Relaxed structures from a DFT study of the aqueous cleavage of the Si-Si bond of Si(SiH3)(OH)2-SiH3 (a cluster model of silicon) by acid hydrolysis with H3O⁺; 3 further explicit waters

They can include metastable forms and fragments. Learned potentials proposed many of the starting structures.

The reactants' complex (17 H, 6 O and 3 Si atoms, charge +1, singlet), relaxed in B3LYP-D4 in a continuum of water:
26
pbc="F F F"
O 1.061 0.341 0.137
Si 0.551 -0.535 -1.171
O -1.123 -0.336 -1.181
Si 1.487 0.504 -3.063
Si 1.047 -2.824 -0.895
O 0.483 -0.711 2.56
O -0.071 2.841 0.545
O -2.137 0.147 2.626
O -2.205 1.429 0.439
H 0.902 -0.038 1.043
H -1.664 -0.778 -1.855
H 0.92 -0.091 -4.302
H 1.177 1.959 -3.041
H 2.963 0.323 -3.077
H 2.516 -3.043 -0.96
H 0.548 -3.292 0.427
H 0.396 -3.625 -1.965
H 0.564 -1.68 2.559
H -1.204 -0.171 2.698
H 1.052 -0.41 3.288
H 0.509 2.065 0.358
H -1.426 2.1 0.485
H -2.29 0.694 3.412
H -2.219 0.937 1.356
H -1.898 0.742 -0.23
H 0.063 3.452 -0.196

The products' complex (17 H, 6 O and 3 Si atoms, charge +1, singlet), relaxed in B3LYP-D4 in a continuum of water:
26
pbc="F F F"
O -0.808 -1.477 -1.558
Si -1.361 -0.269 -0.549
O -0.488 1.057 -0.917
Si -3.636 0.219 -0.788
Si 0.795 2.412 2.074
O 1.496 -2.064 1.283
O -1.01 -0.867 0.963
O 2.241 0.784 -1.364
O 1.835 -1.781 -1.198
H -1.259 -2.337 -1.543
H 0.484 1.009 -1.076
H -3.905 0.752 -2.148
H -4.035 1.229 0.225
H -4.431 -1.019 -0.581
H 0.615 3.474 1.055
H 1.365 3.01 3.308
H -0.516 1.797 2.393
H 1.723 1.375 1.561
H 1.788 -1.963 -0.166
H 1.434 -2.985 1.583
H 2.781 1.166 -0.652
H -1.29 -0.366 1.746
H 0.875 -1.788 -1.487
H 2.601 1.145 -2.191
H 2.124 -0.813 -1.301
H 0.58 -1.703 1.328

An intermediate (17 H, 6 O and 3 Si atoms, charge +1, singlet), relaxed in B3LYP-D4 in a continuum of water:
26
pbc="F F F"
O -0.148 -1.265 -1.264
Si -0.443 0.334 -0.782
O 0.808 0.967 0.437
Si -2.399 1.451 -1.566
Si 0.925 1.407 -2.524
O 1.16 0.544 2.984
O 1.101 -2.966 0.534
O -1.246 -0.191 0.711
O -0.144 -1.702 2.361
H 0.314 -1.375 -2.109
H 1.677 1.263 0.119
H -2.407 1.462 -3.056
H -2.347 2.874 -1.123
H -3.701 0.889 -1.101
H 0.447 2.788 -2.83
H 0.813 0.64 -3.802
H 2.391 1.536 -2.241
H 0.865 0.816 1.444
H 0.833 -3.89 0.407
H 0.69 1.136 3.596
H 0.669 -2.457 -0.195
H 2.102 0.628 3.208
H 0.418 -2.297 1.734
H -2.17 -0.457 0.583
H -0.678 -1.088 1.682
H 0.469 -1.05 2.794

An intermediate (17 H, 6 O and 3 Si atoms, charge +1, singlet), relaxed in B3LYP-D4 in a continuum of water:
26
pbc="F F F"
O 0.562 -1.271 -0.724
Si 0.562 0.445 -0.487
O 0.539 0.08 1.254
Si 2.55 1.737 -0.303
Si 0.596 0.828 -2.968
O -1.346 -1.301 2.324
O -2.82 0.443 1.175
O -0.989 1.207 -0.34
O -0.447 -3.05 0.691
H 0.491 -1.562 -1.645
H 0.712 0.858 1.804
H 3.696 0.906 -0.778
H 2.911 2.233 1.06
H 2.491 2.925 -1.204
H 1.986 0.918 -3.521
H -0.046 2.129 -3.351
H -0.082 -0.197 -3.835
H -0.545 -0.739 2.033
H -2.373 -0.287 1.743
H -1.308 -1.399 3.289
H -3.105 1.158 1.772
H -2.052 0.815 0.542
H 0.035 -2.312 0.09
H -1.368 1.58 -1.151
H -0.882 -2.516 1.447
H 0.234 -3.627 1.083
